Relaxed structures: Fm-3m BaSe(100) on Fm-3m Mg2Ge(110)

4 cells of BaSe(100) on 3 of Mg2Ge(110), with [001] along [001]; the film is strained by +1.8% and −4.0% in the plane and +0.7% along its normal. The learned potential PET-MAD placed the film on the substrate, for up to three pairs of terminations. DFT then relaxed up to 6 Å on each side of the interface, with the rest of the substrate held and the rest of the film rigid, and the same atoms of each slab alone.

The interface (24 Ba, 30 Ge, 60 Mg and 24 Se atoms), relaxed in r2SCAN+rVV10:
138
Lattice="0 6.3425 0 -13.4545 0 0 0 0 53.76" pbc="T T F"
Ge -11.211 3.172 6.957
Ge -6.726 3.172 6.957
Ge -2.241 3.172 6.957
Mg -8.969 1.714 7.05
Mg -4.484 1.714 7.05
Mg 0.001 1.714 7.05
Mg -8.969 4.628 7.053
Mg -4.484 4.628 7.053
Mg 0.001 4.628 7.053
Ge -8.97 0 9.173
Ge -4.485 0 9.173
Ge 0 0 9.173
Mg -11.212 1.612 9.204
Mg -6.727 1.612 9.204
Mg -2.242 1.612 9.204
Mg -11.211 4.731 9.203
Mg -6.726 4.731 9.203
Mg -2.241 4.731 9.203
Mg -8.97 1.586 11.471
Mg -4.485 1.586 11.471
Mg 0 1.586 11.471
Ge -11.212 3.171 11.471
Ge -6.727 3.171 11.471
Ge -2.242 3.171 11.471
Mg -8.97 4.757 11.471
Mg -4.485 4.757 11.471
Mg 0 4.757 11.471
Ge -8.97 0 13.713
Ge -4.485 0 13.713
Ge 0 0 13.713
Mg -11.212 1.586 13.713
Mg -6.727 1.586 13.713
Mg -2.242 1.586 13.713
Mg -11.212 4.757 13.713
Mg -6.727 4.757 13.713
Mg -2.242 4.757 13.713
Mg -8.97 1.586 15.955
Mg -4.485 1.586 15.955
Mg 0 1.586 15.955
Ge -11.212 3.171 15.955
Ge -6.727 3.171 15.955
Ge -2.242 3.171 15.955
Mg -8.97 4.757 15.955
Mg -4.485 4.757 15.955
Mg 0 4.757 15.955
Ge -8.97 0 18.198
Ge -4.485 0 18.198
Ge 0 0 18.198
Mg -11.212 1.586 18.198
Mg -6.727 1.586 18.198
Mg -2.242 1.586 18.198
Mg -11.212 4.757 18.198
Mg -6.727 4.757 18.198
Mg -2.242 4.757 18.198
Mg -8.97 1.586 20.44
Mg -4.485 1.586 20.44
Mg 0 1.586 20.44
Ge -11.212 3.171 20.44
Ge -6.727 3.171 20.44
Ge -2.242 3.171 20.44
Mg -8.97 4.757 20.44
Mg -4.485 4.757 20.44
Mg 0 4.757 20.44
Ge -8.968 0.001 22.656
Ge -0.001 0.003 22.655
Mg -11.212 1.596 22.67
Mg -6.751 1.566 22.691
Mg -2.218 1.567 22.69
Mg -11.211 4.782 22.704
Mg -6.702 4.75 22.681
Mg -2.267 4.752 22.681
Ge -4.484 6.333 22.655
Mg -4.48 1.542 24.858
Mg -13.381 1.613 24.931
Mg -9.047 1.604 24.934
Mg -8.857 4.803 24.915
Mg -0.111 4.81 24.912
Ge -11.211 3.204 24.969
Ge -6.724 3.164 24.997
Ge -2.244 3.17 25
Mg -4.485 4.729 25.003
Mg -11.213 5.217 26.576
Mg -6.652 1.25 26.79
Mg -2.321 1.271 26.817
Ge -13.419 0.109 27.158
Ge -8.997 0.09 27.164
Ge -4.483 6.152 27.218
Mg -11.202 1.684 27.506
Mg -6.941 4.707 27.488
Mg -2.003 4.718 27.487
Ba -11.169 4.902 30.117
Se -11.175 1.77 30.231
Se -7.678 4.485 30.17
Se -1.227 4.49 30.166
Ba -7.745 1.361 30.283
Ba -1.128 1.367 30.296
Ba -4.449 4.722 30.396
Se -4.432 1.584 30.583
Se -11.172 4.739 33.466
Se -7.854 1.45 33.59
Se -1.03 1.453 33.599
Ba -11.17 1.561 33.557
Ba -7.793 4.626 33.557
Ba -1.099 4.628 33.556
Ba -4.443 1.508 33.671
Se -4.447 4.686 33.682
Se -11.171 1.495 36.91
Ba -7.808 1.495 36.91
Se -4.444 1.495 36.91
Ba -1.081 1.495 36.91
Ba -11.171 4.667 36.91
Se -7.808 4.667 36.91
Ba -4.444 4.667 36.91
Se -1.081 4.667 36.91
Ba -11.171 1.495 40.236
Se -7.808 1.495 40.236
Ba -4.444 1.495 40.236
Se -1.081 1.495 40.236
Se -11.171 4.667 40.236
Ba -7.808 4.667 40.236
Se -4.444 4.667 40.236
Ba -1.081 4.667 40.236
Se -11.171 1.5 43.562
Ba -7.801 1.498 43.566
Se -4.444 1.5 43.562
Ba -1.074 1.498 43.566
Ba -11.165 4.669 43.566
Se -7.808 4.671 43.562
Ba -4.438 4.669 43.566
Se -1.081 4.671 43.562
Ba -11.168 1.498 46.814
Se -7.804 1.499 46.834
Ba -4.441 1.498 46.814
Se -1.077 1.499 46.834
Se -11.168 4.67 46.834
Ba -7.804 4.67 46.814
Se -4.44 4.67 46.834
Ba -1.077 4.67 46.814

The strained slab of Fm-3m BaSe(100) alone (24 Ba and 24 Se atoms), relaxed in r2SCAN+rVV10:
48
Lattice="0 6.3425 0 -13.4545 0 0 0 0 30.24" pbc="T T F"
Se -11.167 1.494 6.86
Ba -7.804 1.494 6.88
Se -4.439 1.494 6.86
Ba -1.077 1.494 6.88
Ba -11.167 4.665 6.88
Se -7.803 4.665 6.86
Ba -4.44 4.665 6.88
Se -1.076 4.665 6.86
Ba -11.169 1.493 10.127
Se -7.807 1.494 10.131
Ba -4.442 1.493 10.127
Se -1.079 1.494 10.131
Se -11.17 4.665 10.131
Ba -7.806 4.665 10.127
Se -4.443 4.665 10.131
Ba -1.079 4.665 10.127
Se -11.171 1.491 13.456
Ba -7.808 1.491 13.456
Se -4.444 1.491 13.456
Ba -1.08 1.491 13.456
Ba -11.171 4.662 13.456
Se -7.808 4.662 13.456
Ba -4.444 4.662 13.456
Se -1.08 4.662 13.456
Ba -11.171 1.491 16.783
Se -7.808 1.491 16.783
Ba -4.444 1.491 16.783
Se -1.08 1.491 16.783
Se -11.171 4.662 16.783
Ba -7.808 4.662 16.783
Se -4.444 4.662 16.783
Ba -1.08 4.662 16.783
Se -11.171 1.496 20.108
Ba -7.801 1.494 20.112
Se -4.444 1.496 20.108
Ba -1.074 1.494 20.112
Ba -11.165 4.665 20.112
Se -7.808 4.667 20.108
Ba -4.438 4.665 20.112
Se -1.08 4.667 20.108
Ba -11.168 1.494 23.361
Se -7.804 1.495 23.38
Ba -4.441 1.494 23.361
Se -1.076 1.495 23.38
Se -11.167 4.666 23.38
Ba -7.804 4.665 23.361
Se -4.44 4.666 23.38
Ba -1.077 4.665 23.361
